Relaxed structures: amorphous SiO2/HfO2 with an oxide layer of 50% Al and 50% Ti

Each slab has the added oxide between SiO2 below and HfO2 above. Learned potentials melted, quenched and relaxed it. DFT then relaxed only its middle, for up to 12 steps.

A slab (Al4Hf24O110Si24Ti4), relaxed in r2SCAN:
166
Lattice="10.5 0 0 0 10.5 0 0 0 29" pbc="T T F"
O 4.413 2.258 5.418
O 3.94 5.146 5.469
O 2.058 3.404 5.607
O 4.41 7.723 5.723
O 5.436 10.142 5.81
O 2.868 0.084 5.879
O 1.858 6.798 5.878
O 9.622 7.086 5.927
Si 3.628 3.621 5.952
O 0.536 1.276 6.116
O 7.02 7.79 6.084
Si 4.308 0.776 6.167
Si 3.434 6.524 6.205
O 0.703 9.109 6.297
O 10.113 3.799 6.448
Si 5.616 8.594 6.374
Si 0.883 2.815 6.537
O 7.891 5.193 6.557
Si 0.564 7.515 6.554
Si 1.424 10.497 6.616
Si 8.194 6.815 6.678
Si 8.693 3.921 7.221
O 8.135 2.381 7.269
O 3.928 3.719 7.541
O 4.317 1.161 7.759
O 3.536 6.479 7.814
O 5.439 8.671 7.99
O 1.507 2.741 8.053
O 1.609 0.13 8.238
O 0.491 7.145 8.151
O 6.822 0.281 8.287
O 8.406 7.182 8.258
Si 4.563 2.6 8.496
Si 7.302 1.797 8.553
O 6.127 2.892 8.594
O 8.848 4.271 8.782
Si 1.221 1.483 9.04
Si 6.03 9.64 9.141
O 10.136 1.787 9.203
Si 3.42 7.3 9.172
Si 9.74 7.282 9.197
O 2.482 8.414 9.578
O 9.742 8.809 9.819
Si 9.23 2.985 9.87
O 7.894 2.052 10.016
O 4.036 2.526 10.028
O 4.81 10.028 10.085
O 7.217 9.192 10.19
O 4.39 6.629 10.263
O 1.768 1.487 10.541
O 9.658 6.313 10.484
Si 8.689 9.354 10.941
Si 3.16 1.899 11.228
O 9.716 3.202 11.374
O 9.173 0.204 11.719
Si 4.756 9.947 11.705
Si 4.215 6.884 11.877
O 3.685 0.608 12.049
Si 9.195 6.646 12.025
O 8.673 8.206 12.13
O 4.403 8.468 12.231
O 2.717 6.399 12.286
O 6.166 10.486 12.321
Al 9.704 1.77 12.417
O 2.941 3.019 12.375
O 6.378 3.149 12.442
O 8.088 5.617 12.556
O 5.359 5.993 12.55
O 0.072 6.649 12.888
Ti 6.576 1.51 13.206
Ti 6.533 4.785 13.24
Si 1.525 6.148 13.339
O 0.659 2.001 13.398
Si 1.845 3.064 13.555
O 8.415 1.831 13.743
O 1.349 4.584 13.699
O 5.295 1.597 14.417
O 5.428 4.501 14.724
O 1.891 6.934 14.686
O 8.326 7.442 14.738
O 8.093 4.344 14.945
O 2.585 2.778 15.058
Hf 8.926 9.309 15.064
O 7.338 0.039 15.369
Hf 4.814 2.952 15.721
Ti 8.484 5.937 15.664
Hf 8.52 2.224 15.759
O 9.846 0.495 15.86
Si 1.692 7.863 15.968
O 0.243 8.64 15.962
O 2.852 9.014 15.975
Al 1.395 2.597 16.336
O 10.259 3.134 16.291
O 6.654 2.81 16.571
O 9.849 5.962 16.91
O 7.335 6.243 17.115
O 8.418 8.966 17.084
Al 7.08 10.186 17.091
O 4.232 1.533 17.289
O 1.821 6.892 17.285
O 1.565 1.178 17.376
Hf 3.32 10.106 17.512
O 4.644 4.303 17.58
O 5.454 9.681 17.583
O 8.226 0.998 17.732
O 1.758 3.858 17.664
Hf 10.232 10.002 17.745
O 8.597 3.872 17.994
Hf 6.631 4.554 17.986
Ti 10.374 4.569 17.992
O 1.567 9.452 18.316
Al 3.187 4.575 18.513
Hf 8.517 7.045 18.81
O 3.605 8.42 18.92
O 10.116 8.274 18.976
Hf 1.678 7.57 19.133
Hf 4.958 1.938 19.163
Hf 1.614 2.029 19.243
Hf 8.614 2.223 19.256
O 6.663 2.98 19.368
O 10.456 3.143 19.377
O 7.154 8.294 19.355
O 10.235 0.672 19.529
O 10.247 5.746 19.467
Hf 5.406 8.953 19.521
O 3.337 0.562 19.608
O 3.305 3.138 19.565
O 7.012 5.654 19.601
O 2.943 5.874 19.596
O 6.31 0.375 19.681
O 1.496 1.807 21.274
O 4.998 1.804 21.271
O 8.498 1.804 21.271
O 1.497 7.057 21.281
O 4.996 7.055 21.276
O 8.502 7.054 21.279
O 1.499 4.531 21.474
O 4.998 4.53 21.472
O 8.501 4.529 21.471
O 1.499 9.78 21.471
O 5 9.779 21.468
O 8.503 9.778 21.471
Hf 3.249 0.394 21.756
Hf 6.752 0.392 21.756
Hf 10.251 0.394 21.758
Hf 3.249 5.645 21.764
Hf 6.75 5.643 21.762
Hf 10.249 5.645 21.765
Hf 1.498 3.057 22.859
Hf 4.998 3.055 22.857
Hf 8.499 3.055 22.858
Hf 1.499 8.31 22.864
Hf 5 8.308 22.86
Hf 8.501 8.307 22.862
O 3.251 1.763 23.227
O 6.749 1.763 23.225
O 10.246 1.762 23.23
O 3.255 7.014 23.236
O 6.747 7.015 23.231
O 10.247 7.012 23.239
O 3.248 4.203 23.287
O 6.749 4.203 23.285
O 10.249 4.202 23.287
O 3.249 9.456 23.284
O 6.751 9.456 23.283
O 10.252 9.454 23.287

A slab (Al4Hf24O110Si24Ti4), relaxed in r2SCAN:
166
Lattice="10.5 0 0 0 10.5 0 0 0 29" pbc="T T F"
O 0.461 9.756 5.308
O 0.655 1.933 5.413
O 9.621 7.134 5.503
O 3.019 0.403 5.741
O 9.746 4.379 5.807
Si 1.363 0.512 5.917
Si 9.87 8.713 6.002
O 8.379 9.39 5.991
Si 10.28 2.947 6.398
O 5.738 10.232 6.421
Si 9.252 5.818 6.451
Si 4.124 10.233 6.798
O 8.962 2.128 6.936
O 7.651 5.815 6.856
O 4.944 6.432 6.934
O 3.642 8.702 6.859
Si 7.14 9.61 7.048
O 2.16 6.698 7.397
O 1.25 0.537 7.534
O 0.056 8.493 7.454
Si 6.43 6.566 7.649
Si 3.674 7.267 7.57
O 0.745 3.134 7.714
O 6.796 8.162 7.712
O 10.139 5.967 7.807
Si 0.728 7.141 8.05
O 7.773 0.113 8.162
O 4.055 0.388 8.292
Si 8.644 1.46 8.388
Si 0.999 1.764 8.57
O 7.55 2.454 9.106
O 10.038 1.385 9.244
O 6.143 5.999 9.171
O 3.961 7.389 9.165
O 2.286 1.944 9.515
O 1.09 7.345 9.559
Si 3.677 1.101 9.705
O 4.953 2.053 10.039
Si 4.934 6.503 10.14
Si 6.546 2.226 10.348
O 4.22 5.197 10.768
O 3.331 0.173 11.012
O 7.083 0.857 11.069
Si 1.179 7.341 11.14
O 6.714 3.475 11.395
O 5.43 7.455 11.409
O 1.387 8.904 11.505
O 10.239 6.756 11.552
O 2.452 6.594 11.745
Si 2.576 9.766 12.142
Si 3.331 5.2 12.158
O 8.836 4.691 12.419
O 2.017 4.322 12.568
Si 7.112 0.834 12.692
Si 7.621 3.674 12.732
Si 9.319 6.212 12.735
O 3.744 8.89 12.849
O 4.396 3.922 12.936
O 8.023 7.236 12.854
Si 4.795 7.705 12.883
O 8.02 2.134 13.142
O 5.578 1.031 13.155
O 7.715 9.925 13.218
O 1.846 0.017 13.371
O 4.261 6.231 13.378
Al 4.552 2.313 13.578
Si 7.596 8.44 13.843
O 6.852 4.373 14.02
Al 2 3.639 14.136
O 10.178 6.281 14.084
O 5.895 8.251 14.111
O 2.92 2.107 14.283
Ti 4.788 4.754 14.716
Si 1.214 10.37 14.852
O 0.072 1.019 15.065
O 5.064 2.867 15.248
O 8.333 8.302 15.247
O 0.605 8.913 15.16
O 0.671 3.793 15.26
O 3.066 4.594 15.275
Hf 10.042 7.33 15.707
O 3.609 8.19 15.694
O 8.501 2.824 15.822
Ti 7.448 4.298 15.892
Al 5.145 8.979 15.854
O 4.9 0.239 16.046
O 2.305 0.167 16.057
Ti 3.693 1.658 16.066
Ti 10.235 2.451 16.125
O 5.709 5.455 16.11
O 8.628 5.573 16.175
O 1.593 6.456 16.399
Si 2.64 7.624 16.839
O 1.935 2.39 17.022
Hf 1.844 4.48 17.101
O 5.961 8.913 17.414
O 10.367 4.135 17.71
O 7.108 4.081 17.808
O 3.732 4.362 17.846
O 10.007 7.095 17.771
O 1.769 8.644 17.791
O 10.185 1.533 17.873
O 4.192 1.859 17.858
O 3.747 7.002 17.924
Hf 1.746 0.374 18.126
Hf 5.339 5.535 18.24
O 7.095 6.595 18.207
Hf 5.449 0.235 18.315
O 7.305 1.154 18.279
Hf 8.797 5.524 18.327
Al 8.998 0.443 18.759
O 3.454 10.117 18.852
O 8.519 9.283 18.974
O 0.26 10.085 19.194
O 1.803 4.144 19.331
Hf 0.097 8.121 19.421
Hf 7.11 2.831 19.526
Hf 0.113 3.007 19.492
Hf 3.635 3.057 19.476
Hf 7.037 8.127 19.488
Hf 3.672 8.239 19.59
O 5.42 4.136 19.715
O 1.888 1.659 19.838
O 8.842 4.086 19.772
O 5.54 9.401 19.875
O 5.378 1.641 20.016
O 5.234 6.851 19.957
O 8.929 6.879 20.019
O 1.863 7.279 20.037
O 8.939 1.603 20.089
O 0.122 2.84 21.658
O 3.619 2.842 21.655
O 7.121 2.843 21.655
O 0.124 8.093 21.651
O 3.622 8.092 21.653
O 7.124 8.094 21.652
O 3.621 0.315 21.848
O 7.123 0.317 21.85
O 7.119 5.565 21.85
O 0.121 0.314 21.852
O 0.118 5.565 21.852
O 3.622 5.565 21.851
Hf 1.871 1.429 22.139
Hf 5.372 1.43 22.137
Hf 8.873 1.43 22.141
Hf 1.87 6.679 22.136
Hf 5.371 6.681 22.137
Hf 8.869 6.679 22.138
Hf 0.12 4.093 23.242
Hf 3.62 4.093 23.24
Hf 7.119 4.093 23.24
Hf 0.121 9.341 23.239
Hf 3.621 9.343 23.238
Hf 7.122 9.344 23.238
O 1.871 2.797 23.612
O 5.37 2.796 23.61
O 8.872 2.798 23.613
O 1.87 8.047 23.607
O 5.373 8.049 23.608
O 8.871 8.048 23.609
O 1.87 5.239 23.663
O 5.37 5.239 23.664
O 8.867 5.239 23.666
O 1.872 10.488 23.665
O 5.37 10.489 23.662
O 8.87 10.49 23.667

A slab (Al4Hf24O110Si24Ti4), relaxed in r2SCAN:
166
Lattice="10.5 0 0 0 10.5 0 0 0 29" pbc="T T F"
O 3.448 8.718 5.308
O 6.03 9.548 5.437
O 0.634 7.739 5.462
O 8.596 8.468 5.796
O 4.009 0.845 5.904
Si 2.166 7.961 6.033
Si 4.506 9.771 6.019
O 7.993 0.663 6.069
O 9.42 3.087 6.187
Si 7.485 9.611 6.21
O 9.349 5.873 6.279
O 2.666 6.396 6.26
O 3.148 3.468 6.371
Si 9.773 7.464 6.352
O 10.472 0.589 6.453
Si 9.185 1.55 6.747
Si 3.411 1.947 6.966
Si 9.834 4.478 6.993
Si 2.521 4.906 6.968
O 0.948 4.583 7.141
O 1.863 9.152 7.148
Si 1.078 0.036 7.509
O 2.069 1.305 7.625
O 4.611 9.432 7.616
O 7.209 9.273 7.773
O 10.144 7.732 7.929
O 8.902 1.745 8.347
O 4.399 2.02 8.264
O 3.348 5.159 8.325
O 9.188 4.302 8.481
Si 5.838 8.989 8.571
O 0.243 10.16 8.849
O 5.655 7.423 8.959
Si 0.144 8.595 9.296
Si 9.203 2.948 9.391
Si 4.203 1.749 9.842
Si 3.649 4.754 9.901
O 5.664 9.778 9.915
O 3.185 0.505 10.118
O 0.146 2.717 10.113
O 1.6 8.698 10.134
O 3.577 3.179 10.284
O 5.16 5.281 10.263
Si 5.763 6.78 10.421
O 9.623 8.136 10.439
O 5.605 1.547 10.627
O 8.108 2.974 10.589
O 7.27 7.113 10.899
O 7.867 9.906 10.949
Si 2.147 10.051 10.923
O 2.52 5.34 10.954
Si 6.404 0.167 11.088
Si 8.278 8.353 11.318
O 1.051 0.612 11.515
O 4.775 7.463 11.527
Si 0.55 2.151 11.591
Si 8.171 2.579 12.169
O 2.876 9.427 12.249
O 1.583 3.193 12.283
Si 2.279 4.661 12.433
O 5.706 9.857 12.386
O 7.137 1.339 12.487
O 9.694 2.117 12.504
Ti 4.309 8.561 12.823
O 8.434 8.194 12.889
O 7.854 3.869 13.084
O 3.764 4.62 13.136
O 1.384 5.543 13.485
O 4.296 1.229 13.904
O 6.349 5.747 14.039
O 3.742 7.251 14.035
Hf 6.048 0.357 14.088
Si 7.801 4.988 14.257
O 9.101 5.959 14.31
Ti 4.582 5.612 14.4
Al 8.614 8.353 14.577
O 8.077 10.076 14.716
O 5.066 9.202 14.786
O 10.331 8.353 15.024
Si 3.258 1.038 15.133
O 2.115 2.144 15.112
Hf 0.442 6.229 15.065
O 2.511 10.055 15.247
O 7.093 1.678 15.388
O 4.42 4.128 15.687
O 7.69 4.244 15.693
Si 8.404 0.755 15.774
O 9.86 1.498 15.81
Al 0.728 2.599 15.939
O 1.998 7.574 15.921
Ti 3.794 8.245 15.918
Al 1.138 9.137 15.906
O 0.387 4.308 16.067
O 7.884 7.654 16.052
O 4.413 6.602 16.31
O 4.316 1.197 16.391
Hf 6.119 3.284 16.364
O 10.323 6.421 17.126
O 8.385 0.199 17.276
Ti 8.746 7.179 17.526
O 0.787 9.86 17.523
Hf 3.804 4.998 17.556
O 5.885 4.834 17.683
O 3.472 9.127 17.693
O 0.977 2.427 17.757
O 6.266 2.074 17.941
O 6.116 9.465 17.959
Hf 10.419 4.561 18.124
Hf 4.912 0.443 18.165
Hf 9.99 0.929 18.249
O 1.911 5.414 18.22
O 9.078 2.918 18.476
O 3.636 3.215 18.496
O 8.351 5.659 18.591
O 8.984 8.467 18.753
Hf 2.061 9.474 19.127
O 4.169 6.036 19.278
O 3.325 0.595 19.416
Hf 6.43 5.766 19.37
Hf 7.406 9.425 19.45
Hf 7.453 2.276 19.544
Hf 2.204 2.374 19.47
O 0.874 0.632 19.838
O 8.69 0.633 19.751
Al 2.454 6.158 19.776
O 1.538 7.652 19.867
O 6.13 0.639 19.983
O 0.886 3.997 19.954
O 6.399 7.679 19.993
O 6.355 3.946 20.081
O 2.213 2.366 21.616
O 7.463 2.356 21.617
O 2.215 5.854 21.611
O 7.464 5.858 21.614
O 2.215 9.357 21.616
O 7.465 9.352 21.617
O 4.938 2.355 21.81
O 10.186 2.36 21.808
O 4.939 5.855 21.807
O 10.189 5.858 21.804
O 4.939 9.354 21.808
O 10.191 9.361 21.81
Hf 0.803 0.611 22.1
Hf 6.054 0.605 22.101
Hf 0.806 4.109 22.098
Hf 6.054 4.107 22.1
Hf 0.806 7.607 22.095
Hf 6.057 7.605 22.101
Hf 3.469 2.357 23.199
Hf 8.72 2.357 23.201
Hf 3.47 5.855 23.196
Hf 8.722 5.856 23.198
Hf 3.47 9.354 23.198
Hf 8.721 9.355 23.199
O 2.177 0.613 23.57
O 4.617 0.604 23.623
O 7.426 0.606 23.57
O 9.867 0.608 23.626
O 2.178 4.113 23.573
O 4.619 4.106 23.624
O 7.429 4.11 23.57
O 9.87 4.108 23.623
O 2.179 7.606 23.567
O 4.619 7.605 23.624
O 7.429 7.607 23.574
O 9.871 7.606 23.62

A slab (Al4Hf24O110Si24Ti4), relaxed in r2SCAN:
166
Lattice="10.5 0 0 0 10.5 0 0 0 29" pbc="T T F"
O 6.463 9.793 5.428
O 0.962 0.732 5.481
O 8.982 10.395 5.489
O 3.79 0.089 5.709
O 9.45 2.54 5.729
O 8.366 7.775 5.666
O 7.145 3.904 5.808
O 9.337 5.275 6.038
Si 7.912 9.303 6.007
Si 9.97 1.032 6.089
O 4.889 5.607 6.112
O 4.597 8.189 6.156
Si 2.286 0.317 6.345
Si 5.062 9.721 6.266
O 4.737 3.018 6.352
Si 8.681 3.822 6.376
Si 5.747 4.28 6.543
Si 9.066 6.73 6.72
Si 4.341 6.861 7.017
O 0.046 7.358 7.051
O 1.889 9.407 7.057
O 2.49 1.681 7.219
O 2.732 6.909 7.362
Si 3.699 2.698 7.541
Si 1.471 7.931 7.614
O 7.829 9.237 7.64
O 9.979 0.842 7.705
O 5.452 10.163 7.805
O 8.748 3.639 7.996
O 8.011 6.479 7.98
O 3.157 4.156 8.082
O 6.177 4.528 8.094
O 5.326 6.929 8.326
O 0.675 4.201 8.72
Si 6.609 5.971 8.701
Si 6.807 9.943 8.695
O 4.516 2.015 8.76
O 7.639 0.791 9.104
Si 9.28 0.753 9.154
O 1.205 8.159 9.171
Si 9.732 3.608 9.29
Si 2.17 4.181 9.375
O 9.81 2.097 9.886
O 9.696 9.856 9.852
O 6.627 9.096 10.094
O 2.524 2.823 10.225
O 6.879 6.095 10.244
Si 3.926 1.914 10.266
O 2.34 5.509 10.288
Si 0.505 9.017 10.343
O 3.985 0.373 10.594
O 9.111 4.418 10.579
O 1.48 10.047 11.025
O 3.424 7.917 11.056
O 4.786 2.699 11.449
Si 3.166 6.388 11.364
O 0.175 7.83 11.412
Al 3.105 9.628 11.376
O 4.573 5.507 11.55
Si 6.1 6.005 11.635
Si 6.88 8.863 11.684
Si 8.596 4.68 12.09
O 6.119 7.505 12.246
O 8.396 8.628 12.165
O 6.957 4.819 12.348
O 9.165 6.085 12.599
Si 9.601 7.634 12.573
O 6.377 10.127 12.565
O 2.554 6.186 12.881
Ti 4.357 3.261 13.099
O 3.37 9.945 13.065
O 9.042 3.535 13.151
O 2.755 2.752 13.571
O 10.125 7.93 14.066
Hf 6.364 0.354 14.333
O 4.441 4.756 14.346
O 4.954 1.866 14.36
O 7.894 1.572 14.523
Si 3.258 9.496 14.546
Si 8.444 3.083 14.593
Ti 3.066 6.211 14.592
O 2.432 8.13 14.843
Al 3.273 1.915 15.047
O 7.231 4.037 15.087
O 4.801 9.53 15.152
O 2.605 0.287 15.436
O 1.581 5.608 15.479
O 4.629 6.816 15.596
O 7.323 9.55 15.623
O 9.65 3.216 15.725
Hf 5.816 5.096 15.911
Hf 0.327 7.741 15.86
O 10.419 9.89 16.023
Al 0.218 4.626 16.114
O 3.238 2.937 16.441
O 9.773 6.065 16.379
Hf 5.823 8.299 16.463
O 6.959 6.629 16.603
Al 8.735 9.802 16.714
Hf 1.512 10.327 17.193
O 1.749 8.35 17.324
O 9.285 8.245 17.377
O 5.405 1.366 17.52
O 8.285 0.734 17.677
O 0.374 4.048 17.74
O 5.351 4.296 17.672
O 0.348 1.227 18.038
O 8.153 4.44 18.038
O 4.473 8.239 17.974
Ti 3.963 2.552 18.061
Hf 9.223 2.616 18.066
Hf 8.631 6.461 18.109
O 2.986 0.949 18.222
O 6.838 9.059 18.213
Hf 6.518 0.685 18.882
O 2.022 6.251 19.009
Hf 2.77 8.001 19.119
O 7.507 2.465 19.289
O 2.423 3.136 19.276
Hf 6.515 4.266 19.339
O 6.957 6.43 19.359
O 1.623 9.794 19.437
Hf 1.038 4.686 19.481
Ti 5.79 8.014 19.481
Hf 1.558 1.368 19.677
O 9.897 6.088 19.676
O 4.992 2.873 19.77
O 4.461 6.752 19.843
O 10.267 2.829 19.856
O 5.167 9.835 19.887
O 3.095 1.111 21.398
O 8.348 1.117 21.384
O 3.096 4.601 21.405
O 8.349 4.613 21.384
O 3.098 8.099 21.398
O 8.351 8.111 21.382
O 0.373 1.113 21.594
O 5.619 1.113 21.582
O 0.374 4.611 21.597
O 5.621 4.611 21.588
O 0.377 8.114 21.589
O 5.622 8.109 21.578
Hf 4.501 2.861 21.884
Hf 9.758 2.863 21.876
Hf 4.504 6.359 21.883
Hf 9.759 6.363 21.872
Hf 4.506 9.859 21.875
Hf 9.761 9.863 21.873
Hf 1.841 1.109 22.985
Hf 7.089 1.114 22.967
Hf 1.839 4.608 22.989
Hf 7.093 4.614 22.969
Hf 1.841 8.108 22.983
Hf 7.092 8.113 22.964
O 8.38 2.867 23.341
O 8.381 6.367 23.336
O 3.133 9.854 23.346
O 8.38 9.864 23.334
O 0.689 2.86 23.413
O 3.132 2.853 23.362
O 5.941 2.863 23.403
O 0.689 6.363 23.409
O 3.131 6.358 23.357
O 5.941 6.366 23.403
O 0.69 9.861 23.41
O 5.941 9.863 23.397

A slab (Al4Hf24O110Si24Ti4), relaxed in r2SCAN:
166
Lattice="10.5 0 0 0 10.5 0 0 0 29" pbc="T T F"
O 3.967 4.629 5.28
O 3.258 1.998 5.515
O 1.226 3.705 5.571
O 4.621 7.228 5.613
Si 2.859 3.557 5.875
O 6.643 5.344 5.943
Si 5.016 5.669 6.027
O 9.648 1.973 6.343
O 9.304 4.615 6.323
O 6.356 9.007 6.277
O 3.869 9.921 6.332
O 8.404 7.239 6.381
Si 4.815 8.59 6.547
O 8.76 9.915 6.504
Si 10.417 3.417 6.554
Si 8.084 5.656 6.708
Si 3.644 0.997 6.762
Si 7.81 8.662 6.909
Si 8.967 0.831 7.292
O 5.014 1.647 7.351
O 2.965 3.715 7.486
O 4.716 5.544 7.605
O 2.458 1.23 7.904
O 7.546 1.38 7.85
O 0.539 3.223 8.072
O 4.599 8.04 8.076
O 8.011 5.58 8.336
O 2.336 6.853 8.26
Si 2.073 2.758 8.438
Si 6.07 1.26 8.498
Si 3.93 6.607 8.502
O 7.625 8.585 8.542
O 9.85 0.458 8.586
O 5.637 10.237 8.866
O 10.43 6.488 9.06
O 0.984 8.976 9.152
Si 1.235 7.384 9.285
Si 9.054 5.82 9.611
Si 6.521 9.174 9.703
Si 0.004 10.104 9.74
O 5.949 2.092 9.864
O 2.431 3.045 9.95
O 4.08 5.984 9.988
O 9.369 4.431 10.399
O 5.482 8.2 10.515
O 9.369 9.362 10.581
O 0.919 0.537 10.704
O 1.884 7.097 10.739
O 8.603 6.866 10.773
O 7.071 10.029 11.025
Si 3.121 6.214 11.269
Si 5.944 2.63 11.379
Si 2.93 3.377 11.446
O 4.539 3.42 11.517
O 3.2 9.417 11.519
O 7.362 3.352 11.602
Si 9.276 8.101 11.618
Si 8.965 3.659 11.78
Si 4.514 8.548 11.817
O 9.899 2.294 11.922
O 2.518 4.873 11.898
Si 0.764 1.427 12.082
O 2.08 2.347 12.348
O 0.227 8.108 12.253
Al 1.621 9.196 12.326
O 3.94 7.081 12.374
Si 7.068 9.541 12.603
O 5.809 1.642 12.675
O 8.139 8.355 12.754
O 5.533 9.135 12.946
O 9.126 4.471 13.145
O 0.908 0.208 13.157
O 7.59 0.146 13.718
O 2.203 8.723 13.888
Si 6.584 1.426 14.064
O 7.717 2.465 14.631
Al 8.346 4.157 14.656
Ti 2.778 7.21 14.871
O 7.031 5.296 14.99
O 1.429 6.115 15.104
O 4.279 6.195 15.156
O 5.761 0.901 15.333
O 4.747 3.364 15.335
Hf 1.521 10.174 15.293
O 2.845 0.983 15.383
O 10.237 0.786 15.452
Ti 8.565 0.754 15.853
Al 4.33 1.736 15.894
O 9.483 4.377 16.032
Ti 5.195 4.931 16.026
O 6.379 8.054 15.987
Ti 7.544 6.746 16.144
O 9.394 7.104 16.123
O 2.572 8.5 16.155
Al 0.199 5.863 16.31
O 8.439 9.784 16.769
O 8.329 1.907 17.406
O 6.608 5.607 17.381
O 0.899 9.835 17.505
O 4.038 1.969 17.632
O 0.958 4.68 17.591
O 4.092 4.667 17.591
O 0.808 7.187 17.715
O 0.916 2.152 17.823
Hf 9.77 3.331 17.848
O 4.287 9.81 17.837
O 4.218 7.297 17.925
Hf 5.87 8.485 17.919
Hf 9.657 8.52 17.964
O 7.827 7.587 18.06
Hf 2.602 3.411 18.184
Hf 2.616 8.627 18.18
O 9.336 4.913 19.029
O 6.407 10.121 19.019
Hf 0.799 0.704 19.265
Hf 4.411 0.797 19.254
Hf 7.809 0.989 19.301
Hf 4.362 5.843 19.346
Hf 7.525 5.924 19.339
O 9.499 10.159 19.261
Hf 0.799 5.999 19.362
O 2.536 4.799 19.642
O 2.508 10.15 19.552
O 9.578 2.231 19.716
O 6.003 4.803 19.749
O 6.077 1.998 19.767
O 2.649 2.142 19.772
O 2.424 7.35 19.783
O 5.972 7.39 19.756
O 9.748 7.429 19.761
O 0.803 0.984 21.418
O 4.308 0.984 21.423
O 7.805 0.986 21.421
O 0.806 6.234 21.419
O 4.308 6.235 21.421
O 7.801 6.235 21.423
O 0.807 3.51 21.614
O 4.309 3.511 21.614
O 7.802 3.512 21.616
O 0.806 8.761 21.614
O 4.308 8.761 21.615
O 7.804 8.763 21.613
Hf 2.558 2.396 21.902
Hf 6.055 2.394 21.906
Hf 9.555 2.396 21.903
Hf 2.556 7.647 21.9
Hf 6.056 7.644 21.904
Hf 9.555 7.647 21.903
Hf 0.807 4.981 23.002
Hf 4.308 4.981 23.005
Hf 7.805 4.98 23.007
Hf 0.807 10.234 23.003
Hf 4.308 10.231 23.006
Hf 7.806 10.232 23.005
O 2.552 1.027 23.375
O 6.06 1.025 23.381
O 9.558 1.026 23.378
O 2.559 3.833 23.429
O 6.054 3.831 23.436
O 9.555 3.832 23.429
O 2.553 6.275 23.372
O 6.056 6.274 23.379
O 9.558 6.272 23.373
O 2.558 9.085 23.427
O 6.057 9.082 23.432
O 9.555 9.083 23.429
